Relaxed structures from a DFT study of Rh on Ge's site in GeSi3 (P-4m2)

They can include metastable forms and reference structures, such as a clean host or a free molecule. Learned potentials proposed many of the starting structures, and made any amorphous part.

A periodic cell (Ge11RhSi36, charge -3), relaxed in HSE06:
48
Lattice="-3.8855 -7.7711 -5.4926 3.8855 -7.7711 5.4926 -7.7711 3.8855 5.4926" pbc="T T T"
Si -3.914 -6.133 -4.079
Si -1.967 -9.73 -2.726
Si -5.82 -5.806 -2.745
Si -1.994 -5.798 -2.733
Si -1.949 -11.708 -1.432
Si -5.85 -7.757 -1.412
Si -1.924 -7.761 -1.419
Si -5.817 -3.861 -1.389
Si -1.905 -3.83 -1.425
Ge -0.049 -11.852 0.032
Ge -7.779 -7.773 0.017
Ge -3.882 -7.758 -0.021
Ge -0.012 -7.768 0.012
Ge -7.777 -3.867 -0.041
Ge -3.856 -3.864 -0.017
Ge 0.011 -3.705 0.018
Si -0.026 -5.745 1.339
Si 0.001 -9.796 1.351
Si -3.899 -9.715 1.374
Si -7.8 -5.803 1.394
Si -3.901 -5.818 1.386
Si -7.816 -1.952 1.403
Si -3.873 -1.922 1.387
Si 0.041 -1.646 1.387
Si -5.818 -9.781 2.746
Si -1.944 -9.716 2.724
Si 1.908 -9.669 2.723
Si -5.857 -5.852 2.747
Si 1.876 -5.872 2.719
Si -1.957 -5.827 2.732
Si -5.842 -1.922 2.731
Si -1.902 -1.926 2.727
Si -5.885 -11.691 4.138
Si -5.894 -7.823 4.08
Si -1.991 -7.777 4.081
Si 1.974 -7.764 4.096
Si -5.844 -3.883 4.073
Si -1.966 -3.883 4.075
Si -5.831 0.035 4.073
Ge 0 -7.8 5.408
Ge -3.943 -7.779 5.481
Ge -3.902 -3.894 5.497
Ge -0.008 -3.909 5.478
Si 0.011 -5.879 6.853
Si -3.897 -5.843 6.903
Si -3.908 -1.95 6.915
Si -1.907 -5.789 8.21
Rh -3.913 -3.878 10.871

A periodic cell (Ge11RhSi36, charge -2, net moment 1 μB), relaxed in HSE06:
48
Lattice="-3.8855 -7.7711 -5.4926 3.8855 -7.7711 5.4926 -7.7711 3.8855 5.4926" pbc="T T T"
Si -3.871 -6.063 -4.024
Si -1.943 -9.734 -2.705
Si -5.821 -5.811 -2.732
Si -1.95 -5.791 -2.705
Si -1.937 -11.713 -1.421
Si -5.843 -7.759 -1.401
Si -1.924 -7.764 -1.404
Si -5.866 -3.867 -1.38
Si -1.932 -3.825 -1.404
Ge -0.021 -11.841 0.02
Ge -3.881 -7.762 -0.006
Ge -0.006 -7.77 0.011
Ge -7.865 -3.874 -0.044
Ge -3.89 -3.864 -0.006
Ge -0.002 -3.711 0.019
Si -0.01 -9.798 1.345
Si -0.026 -5.751 1.34
Si -3.898 -9.722 1.382
Si -7.803 -5.808 1.388
Si -3.899 -5.818 1.393
Si -7.805 -1.951 1.389
Si -3.869 -1.918 1.389
Si 0.045 -1.701 1.439
Si -5.839 -9.763 2.732
Si -1.943 -9.724 2.728
Si -5.856 -5.846 2.739
Si -1.947 -5.83 2.733
Si 1.894 -5.843 2.686
Si -5.84 -1.923 2.722
Si -1.915 -1.931 2.747
Si 2.024 -7.773 3.998
Si -6.006 -11.68 4.12
Si -5.866 -7.814 4.071
Si -1.928 -7.783 4.079
Si -5.847 -3.882 4.064
Si -1.956 -3.89 4.08
Si -5.85 0.031 4.067
Ge 0.078 -7.785 5.421
Ge -3.9 -7.788 5.457
Rh 3.788 -7.756 5.462
Ge -3.905 -3.895 5.482
Ge 0.002 -3.907 5.481
Ge -3.904 0.008 5.488
Si -3.893 -5.853 6.869
Si 0.016 -5.863 6.867
Si -3.905 -1.941 6.877
Si -5.86 -5.823 8.176
Si -1.933 -5.8 8.204

A periodic cell (Ge11RhSi36, charge -1, net moment 2 μB), relaxed in HSE06:
48
Lattice="-3.8855 -7.7711 -5.4926 3.8855 -7.7711 5.4926 -7.7711 3.8855 5.4926" pbc="T T T"
Si -1.957 -5.823 -2.751
Si -1.952 -9.715 -2.742
Si -5.823 -5.829 -2.748
Si -1.945 -11.679 -1.416
Si -5.835 -7.765 -1.4
Si -1.93 -7.767 -1.408
Si -5.82 -3.882 -1.399
Si -1.934 -3.864 -1.415
Ge -0.011 -11.767 0.002
Ge -7.774 -7.771 0.01
Ge -3.877 -7.765 -0.006
Ge 0 -7.771 0.008
Ge -7.776 -3.883 -0.015
Ge -3.873 -3.877 0
Si -0.01 -13.774 1.396
Si 0.012 -9.76 1.389
Si -3.884 -9.712 1.393
Si -7.78 -5.82 1.4
Si -3.888 -5.826 1.398
Si 0.001 -5.783 1.382
Si -7.781 -1.949 1.397
Si -3.878 -1.933 1.398
Si 0.013 -1.773 1.388
Si -5.822 -9.739 2.748
Si -1.934 -9.72 2.74
Si -1.94 -5.825 2.741
Si 1.929 -5.842 2.741
Si -5.831 -1.935 2.742
Si -1.926 -1.931 2.742
Si -5.837 -5.839 2.751
Si -5.869 -11.667 4.125
Si -5.84 -7.795 4.085
Si -1.948 -7.775 4.084
Si 1.988 -7.767 4.122
Si -5.832 -3.885 4.083
Si -1.945 -3.885 4.085
Si -5.825 0.016 4.08
Ge -3.894 -7.777 5.489
Ge 0.012 -7.78 5.467
Ge -3.888 -3.888 5.495
Ge 0.003 -3.891 5.491
Ge -7.767 0.105 5.487
Si -3.884 -5.835 6.894
Si 0.004 -5.843 6.881
Si -3.89 -1.946 6.901
Si -5.828 -5.814 8.236
Si -1.932 -5.81 8.232
Rh -3.887 -3.883 10.929

A periodic cell (Ge11RhSi36, charge +1), relaxed in DD-RSH-CAM:
48
Lattice="-3.8855 -7.7711 -5.4926 3.8855 -7.7711 5.4926 -7.7711 3.8855 5.4926" pbc="T T T"
Rh -3.873 -7.767 -5.435
Si -5.84 -5.848 -2.764
Si -1.955 -11.649 -1.412
Si -5.826 -7.773 -1.409
Si -1.951 -7.778 -1.413
Si -5.855 -3.895 -1.42
Si -1.975 -3.897 -1.428
Ge -3.89 -11.648 0.005
Ge -3.888 -7.773 0.005
Ge -7.818 -3.891 0.009
Ge -3.908 -3.889 -0.004
Si -0.015 -13.624 1.363
Si -3.892 -9.717 1.417
Si 0.015 -9.712 1.436
Si -7.77 -5.836 1.401
Si -3.879 -5.83 1.4
Si 0.02 -5.831 1.427
Si -7.766 -1.939 1.395
Si -3.887 -1.947 1.395
Si -0.013 -1.926 1.354
Si -9.726 -5.816 2.714
Si -5.823 -5.826 2.736
Si -1.933 -5.823 2.743
Si -9.72 -1.968 2.71
Si -5.828 -1.952 2.734
Si -1.947 -1.928 2.726
Si -5.852 -9.711 2.758
Si -1.941 -9.72 2.751
Si -5.937 -11.651 4.135
Si -5.8 -7.766 4.073
Si -1.902 -7.771 4.075
Si -5.826 -3.889 4.075
Si -1.934 -3.881 4.073
Si -5.823 -0.008 4.062
Si 2.064 -7.766 4.162
Ge -7.779 0 5.436
Ge -7.758 -7.773 5.452
Ge -3.854 -7.776 5.482
Ge 0.046 -7.765 5.514
Ge -7.768 -3.888 5.482
Ge -3.882 -3.883 5.482
Ge -3.89 0.002 5.484
Si -3.887 -5.83 6.879
Si -0.022 -5.809 6.91
Si -3.882 -1.942 6.882
Si -5.795 -5.83 8.255
Si -1.981 -5.823 8.252
Si -5.792 -1.935 8.254

A periodic cell (Ge11RhSi36, net moment 1 μB), relaxed in DD-RSH-CAM:
48
Lattice="-3.8855 -7.7711 -5.4926 3.8855 -7.7711 5.4926 -7.7711 3.8855 5.4926" pbc="T T T"
Si -1.96 -9.711 -2.74
Si -5.846 -5.824 -2.726
Si -1.955 -5.823 -2.745
Si -1.93 -11.671 -1.409
Si -5.837 -7.767 -1.398
Si -1.934 -7.766 -1.406
Si -5.888 -3.876 -1.388
Si -1.966 -3.873 -1.4
Ge -3.873 -11.66 0
Ge -3.881 -7.759 -0.003
Ge 0.005 -7.773 0.008
Rh -11.602 -3.878 0.032
Ge -7.884 -3.881 -0.004
Ge -3.918 -3.877 0.009
Ge -0.011 -3.807 -0.007
Si -0.027 -13.703 1.434
Si -3.871 -9.709 1.391
Si 0.023 -9.748 1.415
Si -7.798 -5.824 1.401
Si -3.886 -5.826 1.408
Si 0.017 -5.802 1.411
Si -7.794 -1.938 1.394
Si -3.886 -1.935 1.408
Si -0.028 -1.835 1.423
Si -5.83 -9.708 2.706
Si -1.931 -9.724 2.745
Si -5.843 -5.833 2.737
Si -1.931 -5.829 2.744
Si -5.846 -1.937 2.731
Si -1.956 -1.944 2.767
Si -5.966 -11.655 4.035
Si -5.814 -7.787 4.066
Si -1.873 -7.78 4.076
Si 2.133 -7.777 4.116
Si -5.837 -3.886 4.068
Si -1.942 -3.898 4.093
Si -5.848 0.014 4.062
Ge -7.753 -7.854 5.489
Ge -3.849 -7.787 5.459
Ge 0.112 -7.781 5.479
Ge -3.897 -3.892 5.485
Ge -3.908 0.012 5.481
Si -3.888 -5.851 6.864
Si 0.009 -5.837 6.885
Si -3.889 -1.935 6.869
Si -5.798 -5.836 8.237
Si -1.953 -5.833 8.198
Si -5.8 -1.946 8.239

A periodic cell (Ge11RhSi36, charge -1), relaxed in DD-RSH-CAM:
48
Lattice="-3.8855 -7.7711 -5.4926 3.8855 -7.7711 5.4926 -7.7711 3.8855 5.4926" pbc="T T T"
Si -3.908 -5.994 -3.963
Si -1.962 -9.72 -2.706
Si -5.851 -5.797 -2.686
Si -1.953 -5.784 -2.69
Si -1.912 -11.698 -1.411
Si -5.845 -7.759 -1.388
Si -1.917 -7.757 -1.398
Si -5.929 -3.854 -1.353
Si -1.954 -3.836 -1.37
Ge 0.018 -11.818 0.025
Ge -3.86 -11.673 -0.001
Ge 0.007 -7.776 0.023
Ge -3.874 -7.749 -0.006
Ge -7.96 -3.871 -0.012
Ge -3.929 -3.866 0.019
Rh -11.598 -3.835 0.026
Ge -0.005 -3.731 0.036
Si 0.021 -9.788 1.385
Si -3.863 -9.707 1.379
Si -7.821 -5.814 1.402
Si -3.89 -5.822 1.416
Si 0.011 -5.774 1.387
Si -7.821 -1.937 1.399
Si -3.874 -1.925 1.417
Si -0.015 -1.733 1.46
Si -5.824 -9.724 2.676
Si -1.923 -9.727 2.742
Si -5.859 -5.843 2.736
Si -1.925 -5.832 2.746
Si -5.855 -1.928 2.724
Si -1.941 -1.945 2.786
Si -6.032 -11.678 3.975
Si 2.205 -7.799 4.049
Si -5.828 -7.812 4.057
Si -1.842 -7.787 4.079
Si -5.845 -3.886 4.061
Si -1.94 -3.905 4.1
Si -5.866 0.028 4.057
Ge -3.845 -7.802 5.435
Ge 0.187 -7.801 5.443
Ge -3.904 -3.903 5.48
Ge -3.922 0.018 5.48
Si -3.888 -5.875 6.845
Si 0.042 -5.867 6.865
Si -3.898 -1.935 6.855
Si -5.811 -5.842 8.202
Si -1.929 -5.843 8.153
Si -5.815 -1.964 8.217

A periodic cell (Ge11RhSi36, charge -3), relaxed in DD-RSH-CAM:
48
Lattice="-3.8855 -7.7711 -5.4926 3.8855 -7.7711 5.4926 -7.7711 3.8855 5.4926" pbc="T T T"
Si -3.912 -6.137 -4.08
Si -1.97 -9.73 -2.727
Si -5.817 -5.807 -2.75
Si -1.997 -5.796 -2.733
Si -1.952 -11.71 -1.439
Si -5.847 -7.756 -1.42
Si -1.923 -7.76 -1.424
Si -5.821 -3.86 -1.396
Si -1.906 -3.827 -1.432
Ge -0.051 -11.854 0.031
Ge -7.777 -7.773 0.017
Ge -3.881 -7.758 -0.02
Ge -0.011 -7.769 0.012
Ge -7.781 -3.866 -0.04
Ge -3.858 -3.865 -0.02
Ge 0.011 -3.704 0.016
Si -0.026 -5.744 1.343
Si 0.001 -9.798 1.355
Si -3.903 -9.717 1.382
Si -7.802 -5.803 1.4
Si -3.901 -5.816 1.391
Si -7.818 -1.95 1.409
Si -3.872 -1.924 1.39
Si 0.043 -1.644 1.385
Si -1.944 -9.715 2.724
Si 1.91 -9.665 2.723
Si -5.857 -5.852 2.747
Si 1.876 -5.876 2.721
Si -1.956 -5.829 2.733
Si -5.841 -1.921 2.729
Si -1.898 -1.923 2.722
Si -5.821 -9.785 2.751
Si -5.896 -11.69 4.146
Si -5.895 -7.823 4.075
Si -1.984 -7.778 4.078
Si 1.987 -7.765 4.097
Si -5.844 -3.882 4.067
Si -1.967 -3.882 4.065
Si -5.83 0.036 4.068
Ge 0.01 -7.801 5.409
Ge -3.94 -7.779 5.478
Ge -3.901 -3.894 5.496
Ge -0.01 -3.909 5.478
Si 0.009 -5.878 6.859
Si -3.896 -5.843 6.907
Si -3.909 -1.95 6.92
Si -1.91 -5.784 8.215
Rh -3.915 -3.88 10.878

A periodic cell (Ge11RhSi36, charge -2, net moment 1 μB), relaxed in DD-RSH-CAM:
48
Lattice="-3.8855 -7.7711 -5.4926 3.8855 -7.7711 5.4926 -7.7711 3.8855 5.4926" pbc="T T T"
Si -3.872 -6.067 -4.025
Si -1.948 -9.734 -2.707
Si -5.82 -5.81 -2.734
Si -1.954 -5.789 -2.706
Si -1.938 -11.714 -1.428
Si -5.841 -7.758 -1.408
Si -1.923 -7.763 -1.411
Si -5.873 -3.866 -1.385
Si -1.934 -3.823 -1.41
Ge -0.022 -11.844 0.019
Ge -3.88 -7.761 -0.006
Ge -0.006 -7.77 0.012
Ge -7.873 -3.873 -0.043
Ge -3.893 -3.865 -0.007
Ge -0.003 -3.709 0.016
Si -0.009 -9.8 1.349
Si -0.026 -5.749 1.344
Si -3.9 -9.721 1.389
Si -7.805 -5.808 1.393
Si -3.898 -5.818 1.399
Si -7.808 -1.949 1.394
Si -3.868 -1.919 1.393
Si 0.043 -1.698 1.437
Si -5.84 -9.767 2.735
Si -1.942 -9.724 2.728
Si -5.857 -5.846 2.738
Si -1.946 -5.831 2.734
Si 1.894 -5.848 2.688
Si -5.84 -1.922 2.721
Si -1.913 -1.93 2.744
Si 2.041 -7.775 4.001
Si -6.02 -11.679 4.124
Si -5.866 -7.815 4.066
Si -1.92 -7.783 4.076
Si -5.847 -3.882 4.058
Si -1.956 -3.891 4.073
Si -5.85 0.033 4.06
Ge 0.09 -7.786 5.421
Ge -3.897 -7.788 5.455
Rh 3.79 -7.757 5.471
Ge -3.904 -3.895 5.482
Ge 0.002 -3.906 5.481
Ge -3.904 0.008 5.488
Si -3.892 -5.854 6.873
Si 0.015 -5.863 6.872
Si -3.905 -1.941 6.883
Si -5.858 -5.82 8.177
Si -1.933 -5.795 8.207

A periodic cell (Ge11RhSi36, charge -1, net moment 2 μB), relaxed in DD-RSH-CAM:
48
Lattice="-3.8855 -7.7711 -5.4926 3.8855 -7.7711 5.4926 -7.7711 3.8855 5.4926" pbc="T T T"
Si -5.821 -5.829 -2.75
Si -1.96 -5.822 -2.753
Si -1.956 -9.715 -2.744
Si -1.946 -11.679 -1.423
Si -5.834 -7.765 -1.406
Si -1.929 -7.767 -1.415
Si -5.823 -3.882 -1.403
Si -1.934 -3.863 -1.422
Ge -0.013 -11.769 0.001
Ge -7.774 -7.772 0.011
Ge -3.876 -7.765 -0.006
Ge 0 -7.771 0.009
Ge -7.782 -3.883 -0.016
Ge -3.873 -3.877 -0.002
Si -0.01 -13.778 1.395
Si 0.013 -9.762 1.395
Si -3.886 -9.712 1.399
Si -7.782 -5.819 1.405
Si -3.888 -5.826 1.403
Si 0.003 -5.782 1.386
Si -7.782 -1.948 1.401
Si -3.877 -1.933 1.401
Si 0.012 -1.769 1.386
Si -1.935 -9.72 2.74
Si -1.939 -5.826 2.741
Si 1.929 -5.847 2.744
Si -5.831 -1.934 2.74
Si -1.923 -1.931 2.738
Si -5.823 -9.743 2.752
Si -5.838 -5.839 2.751
Si -5.884 -11.666 4.129
Si -5.841 -7.796 4.08
Si -1.943 -7.775 4.08
Si 2.005 -7.768 4.125
Si -5.832 -3.884 4.078
Si -1.945 -3.884 4.079
Si -5.824 0.017 4.074
Ge -3.892 -7.776 5.487
Ge 0.021 -7.78 5.465
Ge -3.887 -3.888 5.495
Ge 0.003 -3.89 5.491
Ge -7.767 0.106 5.485
Si -3.884 -5.835 6.9
Si 0.003 -5.843 6.886
Si -3.89 -1.947 6.907
Si -5.827 -5.811 8.238
Si -1.932 -5.806 8.235
Rh -3.886 -3.882 10.938
